Relaxed structures: Fm-3m Al(100) on I-4 ZnIn2Te4(100)

10 cells of Al(100) on 1 of ZnIn2Te4(100), with [01-3] along [010]; the film is strained by −1.6% and −2.2% in the plane and +2.2% along its normal. The learned potential PET-MAD placed the film on the substrate, for up to three pairs of terminations. DFT then relaxed up to 6 Å on each side of the interface, with the rest of the substrate held and the rest of the film rigid, and the same atoms of each slab alone.

The interface (Al60In16Te32Zn8), relaxed in r2SCAN+rVV10:
116
Lattice="6.1529 0 0 0 12.3832 0 0 0 50.4" pbc="T T F"
Te 1.627 7.568 6.624
Te 4.676 10.902 6.558
In 0.036 9.179 8.128
Zn 2.68 6.663 8.717
In 3.502 11.873 8.771
Te 1.449 4.566 9.706
Te 4.843 1.67 9.836
Te 4.487 7.923 10.067
Te 1.483 10.669 10.163
Zn 0.001 0.03 11.5
In 3.058 3.113 11.495
In 6.142 6.186 11.499
Te 4.524 10.746 12.801
Te 1.766 7.829 12.938
Te 1.31 1.637 13.119
Te 4.705 4.555 13.256
In 3.076 0 14.567
Zn 3.076 6.192 14.567
In 0 9.287 14.567
Te 1.447 4.555 15.877
Te 4.843 1.637 16.014
Te 4.387 7.829 16.196
Te 1.629 10.746 16.333
Zn 0 0 17.643
In 3.076 3.096 17.643
In 0 6.192 17.643
Te 4.524 10.746 18.954
Te 1.766 7.829 19.091
Te 1.31 1.637 19.272
Te 4.705 4.555 19.409
In 3.076 0 20.72
Zn 3.076 6.192 20.72
In 0 9.287 20.72
Te 1.447 4.555 22.03
Te 4.843 1.637 22.167
Te 4.387 7.829 22.349
Te 1.629 10.746 22.486
Zn 0 0 23.796
In 3.076 3.096 23.796
In 0 6.192 23.796
Te 4.524 10.746 25.107
Te 1.766 7.829 25.244
Te 1.31 1.637 25.425
Te 4.705 4.555 25.562
In 3.009 12.292 26.836
Zn 3.093 6.218 26.94
In 6.06 9.171 26.869
Te 4.768 1.738 28.064
Te 1.264 4.863 28.289
Te 4.468 7.768 28.627
Te 1.601 10.625 28.665
Zn 0.201 0.27 29.378
In 3.027 3.284 29.668
In 0.779 7.01 30.427
Te 1.788 1.261 31.21
Te 4.51 4.99 31.366
Al 1.671 8.545 33.535
Al 2.908 6.112 33.555
Al 4.101 9.833 33.621
Al 2.881 12.262 33.624
Al 5.306 1.096 33.712
Al 1.604 2.464 33.676
Al 4.147 3.554 33.674
Al 0.476 4.929 33.683
Al 5.364 7.415 33.669
Al 0.416 11.004 33.654
Al 1.039 0.542 35.631
Al 4.731 5.488 35.612
Al 3.484 1.754 35.68
Al 5.959 3.026 35.662
Al 2.291 4.274 35.673
Al 1.054 6.742 35.686
Al 3.497 7.966 35.66
Al 5.969 9.207 35.689
Al 2.271 10.428 35.677
Al 4.731 11.668 35.711
Al 5.352 1.16 37.699
Al 1.646 2.398 37.678
Al 4.12 3.629 37.671
Al 0.42 4.87 37.69
Al 2.89 6.1 37.679
Al 5.343 7.33 37.676
Al 1.653 8.589 37.702
Al 4.118 9.807 37.702
Al 0.435 11.076 37.692
Al 2.885 12.305 37.68
Al 1.04 0.535 39.708
Al 3.501 1.774 39.708
Al 5.963 3.012 39.708
Al 2.271 4.25 39.708
Al 4.732 5.489 39.708
Al 1.04 6.727 39.708
Al 3.501 7.965 39.708
Al 5.963 9.204 39.708
Al 2.271 10.442 39.708
Al 4.732 11.68 39.708
Al 5.347 1.154 41.753
Al 1.655 2.392 41.753
Al 4.116 3.63 41.753
Al 0.424 4.869 41.753
Al 2.885 6.107 41.753
Al 5.347 7.345 41.753
Al 1.655 8.584 41.753
Al 4.116 9.822 41.753
Al 0.424 11.06 41.753
Al 2.885 12.299 41.753
Al 1.041 0.536 43.811
Al 3.502 1.775 43.811
Al 5.963 3.013 43.811
Al 2.272 4.251 43.811
Al 4.733 5.49 43.811
Al 1.041 6.728 43.811
Al 3.502 7.966 43.811
Al 5.963 9.205 43.811
Al 2.272 10.443 43.811
Al 4.733 11.681 43.811

The strained slab of Fm-3m Al(100) alone (Al60), relaxed in r2SCAN+rVV10:
60
Lattice="6.1529 0 0 0 12.3832 0 0 0 24" pbc="T T F"
Al 5.351 1.159 7.001
Al 1.659 2.398 7.001
Al 4.12 3.636 7.001
Al 0.428 4.874 7.001
Al 2.889 6.112 7.001
Al 5.351 7.351 7.001
Al 1.659 8.589 7.001
Al 4.12 9.828 7.001
Al 0.428 11.066 7.001
Al 2.889 12.304 7.001
Al 1.044 0.54 9.019
Al 3.505 1.778 9.019
Al 5.966 3.017 9.019
Al 2.274 4.255 9.019
Al 4.735 5.493 9.019
Al 1.044 6.732 9.019
Al 3.505 7.97 9.019
Al 5.966 9.208 9.019
Al 2.274 10.447 9.019
Al 4.735 11.685 9.019
Al 5.351 1.159 11.019
Al 1.659 2.398 11.019
Al 4.12 3.636 11.019
Al 0.428 4.874 11.019
Al 2.89 6.113 11.019
Al 5.351 7.351 11.019
Al 1.659 8.589 11.019
Al 4.12 9.828 11.019
Al 0.428 11.066 11.019
Al 2.89 12.304 11.019
Al 1.044 0.54 13.02
Al 3.505 1.778 13.02
Al 5.966 3.017 13.02
Al 2.274 4.255 13.02
Al 4.736 5.494 13.02
Al 1.044 6.732 13.02
Al 3.505 7.97 13.02
Al 5.966 9.208 13.02
Al 2.274 10.447 13.02
Al 4.736 11.685 13.02
Al 5.35 1.159 15.066
Al 1.659 2.397 15.066
Al 4.12 3.635 15.066
Al 0.428 4.874 15.066
Al 2.889 6.112 15.066
Al 5.35 7.35 15.066
Al 1.659 8.589 15.066
Al 4.12 9.827 15.066
Al 0.428 11.065 15.066
Al 2.889 12.304 15.066
Al 1.045 0.541 17.124
Al 3.506 1.78 17.124
Al 5.967 3.018 17.124
Al 2.275 4.256 17.124
Al 4.736 5.495 17.124
Al 1.045 6.733 17.124
Al 3.506 7.971 17.124
Al 5.967 9.21 17.124
Al 2.275 10.448 17.124
Al 4.736 11.686 17.124
